Relaxed structures: amorphous Hf80Al11Zr9 oxynitride with 19% N

A learned potential made each cell by melting and quenching, and DFT then relaxed it at 0 K.

A cell of the glass, with its volume free (Al4Hf29N12O52Zr3), relaxed in r2SCAN+rVV10:
100
Lattice="10.8468 0 0 0 10.8468 0 0 0 10.8468" pbc="T T T"
Hf 2.946 2.853 0.189
Zr 3.182 6.133 0.204
O 10.426 6.218 0.246
Hf 0.257 8.405 0.204
O 2.914 0.788 0.388
O 6.552 2.733 0.45
O 5.017 9.908 0.361
O 9.223 2.242 0.732
Hf 8.297 6.763 0.82
O 2.307 9.26 0.849
O 6.646 7.974 1.028
N 10.63 10.406 1.042
N 7.613 10.584 1.107
Zr 5.951 4.414 1.505
O 1.368 2.429 1.578
O 4.741 6.094 1.663
Hf 1.638 0.233 1.922
O 4.016 3.357 1.911
N 1.992 6.831 1.851
Hf 7.254 1.613 1.984
N 9.902 7.826 2.082
O 9.99 4.44 2.204
Hf 5.743 9.938 2.332
Hf 10.383 2.473 2.452
Hf 0.174 6.199 2.453
Al 2.68 8.406 2.485
Hf 9.072 9.697 2.477
N 7.486 5.898 2.586
O 7.266 3.41 2.93
Hf 5.945 7.158 2.936
O 8.902 1.048 3.037
N 5.806 0.873 3.207
O 3.026 0.969 3.247
N 4.35 8.634 3.178
O 1.708 9.562 3.412
N 7.217 8.864 3.461
O 0.514 1.066 3.675
Hf 3.119 2.949 3.726
Hf 8.587 4.668 3.852
O 1.835 4.361 4.325
O 9.712 2.997 4.372
O 10.336 5.891 4.413
O 9.527 9.9 4.436
O 4.838 3.48 4.679
O 4.992 6.617 4.699
Hf 1.927 0.136 5.036
Hf 9.415 1.035 5.083
Al 4.407 8.453 5.139
Hf 5.066 0.983 5.153
O 3.917 10.198 5.345
Hf 7.859 9.12 5.408
O 7.382 4.865 5.473
O 7.216 0.276 5.636
N 3.07 1.786 5.598
Hf 5.413 5.064 5.799
Hf 0.729 5.05 5.865
O 5.947 8.735 6.093
O 0.275 1.023 6.243
O 8.508 7.534 6.535
O 9.867 4.484 6.708
O 3.562 7.846 6.665
O 1.395 9.693 6.656
O 8.763 1.954 6.808
O 9.21 10.022 6.958
O 5.471 1.744 7.074
O 1.442 3.555 7.203
Hf 8.261 5.621 7.213
O 6.141 6.279 7.335
Hf 3.475 2.728 7.38
O 1.135 6.337 7.389
O 4.427 4.468 7.507
Al 0.062 10.498 7.617
Hf 7.225 0.789 7.717
Hf 10.516 2.554 7.708
Hf 1.943 8.211 7.957
Zr 5.192 8.356 7.984
O 7.341 4.24 8.392
Hf 9.049 8.441 8.42
O 5.898 10.2 8.559
O 9.445 6.389 8.687
N 10.817 0.994 8.932
N 0.148 8.993 8.912
O 7.003 7.891 9.002
O 3.358 9.306 8.96
O 3.184 2.189 9.178
Hf 5.691 5.319 9.151
O 8.288 10.287 9.164
O 7.955 1.797 9.295
Hf 0.372 5.534 9.343
O 10.115 3.805 9.359
O 4.481 6.906 9.529
O 1.717 7.143 9.862
Hf 8.202 3.533 10.166
Hf 9.513 0.537 10.385
Hf 6.85 9.437 10.391
O 4.449 4.401 10.492
O 1.871 4.585 10.515
Al 3.43 10.108 10.523
O 8.968 8.4 10.565
N 7.145 5.261 10.767

A cell of the glass, with its volume free (Al4Hf29N12O52Zr3), relaxed in r2SCAN+rVV10:
100
Lattice="10.5691 0 0 0 10.5691 0 0 0 10.5691" pbc="T T T"
Zr 6.863 0.468 0.188
O 10.521 5.316 0.307
O 3.033 5.374 0.345
Hf 9.667 9.172 0.438
O 5.899 9.31 0.401
Al 3.053 7.175 0.476
Al 3.683 1.919 0.615
Hf 8.922 3.807 0.651
O 3.581 8.863 1.003
O 1.391 7.586 1.146
Hf 0.527 1.426 1.226
Hf 5.115 5.343 1.326
O 2.564 0.787 1.43
O 1.359 3.26 1.489
O 9.231 7.605 1.645
O 8.102 9.944 1.636
O 3.974 3.106 1.931
O 0.232 10.03 1.867
N 9.135 2.063 2.093
N 6.057 0.843 2.289
O 6.321 3.903 2.311
Hf 0.123 6.307 2.286
O 6.622 6.506 2.276
Zr 2.033 9.269 2.318
Hf 5.222 9.508 2.321
N 9.1 4.849 2.427
O 3.818 6.507 2.428
Hf 8.127 0.64 3.333
Hf 2.357 2.973 3.316
O 1.261 4.892 3.311
O 0.828 1.612 3.366
Hf 5.37 2.424 3.446
Hf 8.125 8.032 3.384
O 3.634 9.592 3.524
Hf 10.001 3.365 3.629
Hf 7.337 5.129 3.603
O 1.586 7.618 3.612
O 6.38 8.967 3.792
O 9.109 9.618 4.149
O 3.666 1.571 4.165
Hf 2.903 6.059 4.16
O 9.824 6.915 4.158
O 3.684 4.174 4.38
O 1.396 9.994 4.685
O 6.728 1.424 4.87
O 9.169 1.792 4.889
O 6.159 3.861 4.898
Al 3.221 0.001 5.037
N 8.855 4.386 5.035
N 7.328 6.783 4.978
O 0.998 3.143 5.085
Hf 0.601 8.198 5.331
Hf 0.426 1.077 5.65
N 4.189 6.476 5.696
Al 8.927 6.189 5.753
Zr 5.667 8.022 5.84
O 1.483 6.162 5.853
Hf 7.701 3.039 5.984
N 4.619 9.885 5.993
O 2.317 0.939 6.385
Hf 4.593 4.298 6.402
O 9.605 7.717 6.503
O 7.272 9.39 6.539
Hf 6.043 0.417 6.75
Hf 0.831 4.34 6.724
O 1.881 8.435 6.918
N 2.725 3.704 7.108
N 5.088 2.306 7.315
O 9.558 5.316 7.259
N 10.307 10.403 7.335
O 0.001 2.506 7.357
O 6.662 4.425 7.46
Hf 3.063 6.758 7.518
O 7.825 1.825 7.623
Hf 8.73 8.971 7.821
Hf 3.198 1.894 7.907
N 5.137 7.756 7.899
O 4.364 5.331 8.158
O 1.19 5.464 8.574
O 7.884 7.257 8.602
Hf 1.299 9.448 8.574
Hf 9.589 1.409 8.734
O 5.964 10.501 8.747
Hf 6.321 2.963 8.95
Hf 6.136 6.138 8.916
O 3.078 10.47 8.911
Hf 9.693 6.189 9.07
O 2.761 7.845 9.316
N 10.323 8.179 9.285
Hf 4.59 9.077 9.389
O 8.471 10.216 9.569
O 2.716 2.564 9.829
O 8.132 5.032 9.829
O 0.346 0.243 10.024
O 7.886 2.242 10.09
O 10.411 2.781 10.127
Hf 1.64 4.248 10.188
O 5.706 4.427 10.159
O 5.215 1.759 10.324
O 5.038 6.915 10.49

A cell of the glass, with its volume free (Al4Hf28N12O50Zr3), relaxed in r2SCAN+rVV10:
97
Lattice="10.7504 0 0 0 10.7504 0 0 0 10.7504" pbc="T T T"
O 2.28 8.141 0.101
O 6.896 3.206 0.233
O 8.789 4.963 0.23
O 6.254 6.628 0.244
N 7.444 9.701 0.251
Hf 1.862 4.227 0.403
O 9.009 7.505 0.426
Hf 4.004 7.215 0.539
Hf 9.008 2.927 0.687
O 5.197 8.804 0.92
O 2.884 2.734 1.13
Al 0.982 8.977 1.142
O 3.157 5.533 1.218
N 5.138 0.813 1.348
Hf 7.384 7.903 1.506
Hf 9.909 6.096 1.68
Hf 8.487 0.191 1.947
O 10.312 10.032 1.889
O 0.69 7.421 2.026
N 0.713 4.657 2.156
O 2.054 9.986 2.216
Hf 4.129 9.928 2.357
N 9.392 2.046 2.462
Hf 4.238 2.343 2.472
O 3.589 7.773 2.625
O 7.801 9.304 2.857
O 8.855 7.16 2.964
N 8.848 4.576 3.125
O 6.318 6.824 3.147
O 5.8 3.456 3.196
Zr 1.95 6.168 3.172
O 3.79 0.737 3.617
O 7.29 0.892 3.6
Hf 10.723 3.453 3.696
Hf 0.576 10.622 3.687
Hf 7.784 2.853 3.776
O 1.107 1.724 3.929
O 5.291 9.364 3.986
O 3.329 3.156 4.196
O 3.69 5.664 4.157
Hf 7.873 6.094 4.3
Hf 4.765 7.376 4.329
O 1.492 7.535 4.606
Zr 7.181 9.775 4.645
O 9.617 10.481 4.845
O 1.029 4.799 4.877
Hf 4.937 4.205 4.991
Hf 2.953 1.465 5.338
N 9.353 2.631 5.33
O 7.088 4.169 5.268
O 1.855 10.335 5.265
O 7.673 8.009 5.52
O 5.627 6.091 5.74
O 5.06 2.34 5.832
O 9.001 5.87 5.989
O 4.007 8.083 6.147
Hf 1.982 8.476 6.213
O 7.238 0.061 6.39
Hf 9.122 0.913 6.465
O 1.775 2.535 6.677
Hf 8.524 3.976 6.712
Hf 1.713 4.708 6.751
O 3.915 0.448 6.872
O 3.828 4.513 6.874
Hf 5.839 1.267 7.293
Hf 8.279 7.249 7.383
O 0.373 8.883 7.41
O 7.714 2.26 7.516
N 2.181 6.584 7.524
Hf 4.477 6.59 7.531
O 10.565 4.089 7.637
O 6.366 7.344 8
N 10.247 0.688 8.216
O 2.499 9.245 8.305
N 8.01 5.2 8.403
O 10.038 6.978 8.485
O 8.085 9.069 8.453
Al 0.928 10.245 8.485
Al 3.594 10.597 8.493
Hf 0.949 2.355 8.566
Al 4.029 3.739 8.563
O 5.181 2.444 8.855
O 2.141 0.791 9.034
N 5.388 10.573 8.984
N 2.304 3.83 9.075
O 4.972 5.123 9.096
Hf 1.224 7.571 9.068
Hf 9.928 5.169 9.286
O 4.353 7.686 9.321
Hf 6.162 8.77 9.529
Hf 9.131 10.062 9.786
Hf 6.76 4.967 10.004
O 0.323 9.423 10.086
O 10.693 3.238 10.251
O 0.722 5.961 10.353
Zr 6.241 1.155 10.508
N 8.497 1.127 10.7

A cell of the glass, with its volume free (Al4Hf28N12O52Zr4), relaxed in r2SCAN+rVV10:
100
Lattice="10.7439 0 0 0 10.7439 0 0 0 10.7439" pbc="T T T"
O 2.337 2.724 0.109
O 9.296 5.486 0.178
O 9.012 8.76 0.422
Hf 0.552 1.654 0.739
Hf 8.826 3.471 0.917
O 3.612 6.546 0.872
O 6.508 10.454 0.929
Al 5.834 1.423 1.274
N 1.573 4.98 1.254
O 0.673 7.847 1.326
Hf 3.635 4.361 1.371
Hf 4.533 9.388 1.43
O 5.175 3.009 1.685
Al 2.073 6.8 1.743
O 7.465 2.214 2.029
Hf 8.171 9.699 2.014
O 1.747 0.803 2.166
N 10.262 2.76 2.239
O 2.836 8.56 2.224
O 4.526 0.549 2.256
O 7.932 4.799 2.26
Hf 0.982 9.649 2.518
N 9.911 10.656 2.507
O 4.85 5.15 2.808
Hf 0.804 4.139 3.018
Hf 6.401 3.871 3.181
O 10.567 5.904 3.223
O 7.883 8.146 3.209
N 2.748 3.407 3.294
O 5.192 8.787 3.292
Hf 8.594 6.324 3.516
Hf 3.084 1.294 3.604
Hf 9.072 1.487 3.58
O 2.36 6.471 3.552
O 7.491 0.009 3.686
Hf 3.428 8.262 4.26
O 0.394 8.565 4.282
N 2.318 10.135 4.26
Hf 3.638 4.928 4.522
O 7.628 2.781 4.647
O 7.201 5.323 4.586
Hf 6.399 9.355 4.822
O 10.464 3.426 4.865
O 4.683 6.66 4.884
O 4.641 1.18 5
Hf 0.743 6.69 5.054
O 5.231 3.844 5.174
O 9.762 0.749 5.348
N 9.477 6.115 5.392
Hf 0.737 10.272 5.65
N 1.9 1.483 5.761
N 1.962 4.96 5.808
O 4.492 9.24 5.8
Zr 8.752 4.225 5.93
Zr 6.105 2.158 6.065
O 2.522 7.582 6.063
N 7.198 8.015 6.144
O 6.663 0.148 6.174
Zr 6.093 6.274 6.305
Hf 1.106 3.232 6.464
O 9.777 9.23 6.597
Zr 3.494 0.505 6.674
Hf 8.535 0.053 6.891
Hf 9.047 7.372 6.987
O 0.37 6.846 7.108
O 7.905 2.137 7.25
O 1.996 9.826 7.155
Al 3.812 8.299 7.267
N 7.663 5.308 7.364
O 4.704 2.134 7.524
O 10.132 3.658 7.475
Hf 2.116 6.092 7.732
N 4.53 6.518 7.706
O 10.062 0.665 8.148
O 4.473 9.828 8.163
O 2.093 3.914 8.345
O 2.604 1.04 8.629
O 2.842 7.89 8.849
O 7.712 10.214 8.78
Hf 9.252 2.421 8.855
O 8.887 7.194 8.986
Hf 3.741 2.555 9.315
O 0.265 8.749 9.26
Hf 2.103 9.817 9.277
Hf 7.841 5.506 9.426
O 1.079 5.96 9.525
Hf 5.817 10.247 9.561
O 7.84 3.504 9.837
Hf 4.58 6.64 9.852
Hf 9.616 10.213 9.861
O 4.055 4.498 10.05
O 5.3 1.432 10.197
O 10.644 3.311 10.2
Al 1.385 4.311 10.184
O 6.314 5.991 10.417
Hf 10.412 7.171 10.424
O 5.44 8.474 10.467
N 9.265 1.305 10.695
O 3.495 10.112 10.673
O 0.794 10.561 10.723

A cell of the glass, with its volume free (Al4Hf29N12O52Zr3), relaxed in r2SCAN+rVV10:
100
Lattice="10.7531 0 0 0 10.7531 0 0 0 10.7531" pbc="T T T"
Al 2.607 6.546 0.082
Hf 6.793 1.64 0.259
O 0.811 3.22 0.703
O 0.118 8.262 0.696
Hf 2.747 2.081 0.833
N 2.92 0.004 0.863
N 9.406 5.925 0.956
O 0.115 0.171 1.137
O 3.055 8.039 1.1
O 5.54 8.788 1.1
O 6.438 6.023 1.291
O 8.189 9.047 1.301
O 8.372 2.407 1.62
Hf 7.786 4.643 1.591
Hf 0.418 5.083 1.575
O 2.383 5.679 1.843
Hf 10.374 1.944 1.942
Zr 4.751 6.805 1.89
Zr 1.689 9.481 1.87
O 6.497 0.669 1.964
O 3.824 3.184 2.004
Hf 9.499 7.647 2.376
O 1.555 1.828 2.642
O 6.44 3.621 2.826
O 10.112 3.849 2.844
Hf 6.71 9.497 2.806
O 0.347 6.41 3.205
O 10.724 9.038 3.279
Hf 7.518 1.986 3.532
O 8.505 5.824 3.495
O 5.891 7.7 3.456
O 9.473 1.103 3.577
O 4.39 5.565 3.597
Hf 4.587 3.472 3.751
N 8.287 8.639 3.839
O 2.138 10.063 3.767
Hf 2.218 5.745 3.937
N 2.891 7.637 3.948
Al 2.271 1.014 4.01
O 3.961 1.435 4.21
N 7.063 0.2 4.449
Al 9.438 4.454 4.44
Zr 9.122 10.308 4.786
O 8.277 3.222 4.919
O 2.913 4.004 4.894
Hf 1.147 8.5 4.891
Hf 4.588 7.5 5.007
Hf 7.928 7.01 5.076
O 5.854 2.729 5.263
O 0.256 4.369 5.3
O 4.917 9.392 5.324
O 1.263 1.364 5.392
Hf 5.34 0.57 5.528
O 6.21 6.047 5.745
O 9.911 7.562 5.71
O 1.578 6.608 5.848
O 0.084 9.92 6.009
O 8.7 5.308 6.057
Hf 1.691 3.153 6.249
Hf 6.88 4.019 6.533
O 2.311 9.16 6.59
O 7.636 8.077 6.842
O 8.64 10.714 6.814
Hf 10.566 5.769 6.879
O 4.235 6.994 7.019
O 2.995 1.751 7.076
Hf 1.501 0.228 7.346
O 5.655 0.735 7.422
Hf 9.544 8.852 7.507
Hf 2.335 7.501 7.628
O 0.345 2.161 7.694
O 7.994 2.889 7.748
O 1.499 4.633 7.681
Hf 6.166 7.071 7.767
O 5.109 3.419 7.976
N 0.29 7.461 8.108
Hf 9.193 1.269 8.299
N 6.832 5.316 8.415
Hf 4.315 1.536 8.617
N 9.785 5.091 8.708
N 10.657 10.432 8.693
O 3.056 10.552 8.766
Al 8.329 4.057 9.126
O 5.589 8.299 9.225
Hf 0.66 3.604 9.316
N 8.706 8.35 9.431
O 2.808 7.788 9.509
O 2.444 2.567 9.623
Hf 5.42 4.398 9.729
O 9.633 2.724 9.756
Hf 10.061 6.763 9.847
N 8.171 0.363 10.015
O 5.51 0.057 10.085
Hf 6.97 9.28 10.311
Hf 3.898 9.461 10.332
O 1.131 5.647 10.364
O 4.881 2.45 10.454
Hf 9.863 9.905 10.478
N 7.182 3.728 10.559
O 4.193 5.762 10.667

A cell of the glass, with its volume free (Al4Hf28N12O50Zr3), relaxed in r2SCAN+rVV10:
97
Lattice="10.5777 0 0 0 10.5777 0 0 0 10.5777" pbc="T T T"
N 5.448 2.964 0.137
Hf 1.753 9.168 0.095
O 2.802 4.614 0.421
O 9.663 6.82 0.36
Hf 1.393 2.853 0.51
O 8.281 3.049 0.48
O 8.875 0.505 0.82
Hf 9.028 4.951 0.92
Hf 6.034 6.615 0.931
N 6.937 8.427 0.961
Al 4.199 3.781 1.21
Hf 1.2 6.108 1.21
O 5.094 0.465 1.436
Hf 6.996 1.612 1.366
O 3.287 2.28 1.422
N 1.547 0.122 1.512
O 1.778 8.002 1.808
O 5.06 4.982 2.136
Hf 10.251 0.703 2.342
O 4.795 7.565 2.273
N 0.596 2.618 2.363
Hf 5.776 9.394 2.393
O 7.619 5.8 2.501
N 10.313 5.335 2.552
O 7.219 0.196 2.863
O 2.371 5.695 2.91
Zr 2.718 0.931 2.995
O 6.831 2.905 3.046
O 9.679 9.453 3.23
Zr 3.11 7.601 3.344
O 3.86 9.739 3.537
Zr 1.169 4.113 3.704
Hf 6.253 4.788 3.73
O 2.932 2.893 3.824
Hf 9.07 5.966 4.047
O 9.111 1.345 4.087
O 1.067 0.406 4.218
O 6.174 9.04 4.355
Al 0.379 9.331 4.421
O 1.523 8.097 4.708
Hf 8.063 9.915 4.675
Hf 7.409 2.436 4.984
O 8.713 7.693 5.01
N 8.472 4.258 5.052
O 3.783 6.993 5.128
O 0.313 5.667 5.177
O 6.486 6.247 5.173
Al 4.871 10.064 5.166
O 0.575 3.083 5.315
O 3.613 0.821 5.444
N 5.54 3.76 5.43
O 6.177 0.742 5.537
Hf 3.648 2.936 5.665
O 9.95 9.811 5.793
Hf 10.392 1.336 5.905
O 2.927 4.819 5.854
Hf 1.876 6.647 6.166
O 8.362 1.175 6.302
Hf 4.877 5.725 6.35
Hf 10.037 4.358 6.634
O 7.475 9.31 6.603
Hf 7.75 7.325 6.82
O 4.435 9.393 6.804
O 2.54 2.394 7.211
O 0.59 7.743 7.382
N 1.095 0.305 7.482
Hf 3.178 0.356 7.465
Hf 6.798 0.428 7.649
O 8.965 5.756 7.615
O 3.375 6.891 7.629
O 6.003 6.863 7.637
N 10.13 2.632 7.686
O 1.149 5.276 7.803
Hf 10.273 9.459 7.833
O 4.929 1.233 8.197
O 7.331 2.686 8.229
O 4.589 4.583 8.208
Al 1.182 1.989 8.368
O 8.728 0.143 8.551
O 8.753 8.034 8.595
Hf 4.693 8.286 8.636
O 6.392 9.305 8.882
Hf 2.813 5.549 9.093
Hf 10.379 6.588 9.059
Hf 6.226 4.005 9.207
Hf 8.927 1.979 9.415
N 3.412 9.782 9.469
O 2.628 1.977 9.555
O 0.251 1.696 9.943
N 1.715 7.037 9.925
O 10.524 9.263 9.874
O 6.88 0.781 10.048
O 4.632 6.752 10.054
Hf 4.36 1.155 10.214
Hf 8.085 9.403 10.179
O 7.209 5.4 10.312
N 0.208 4.565 10.41
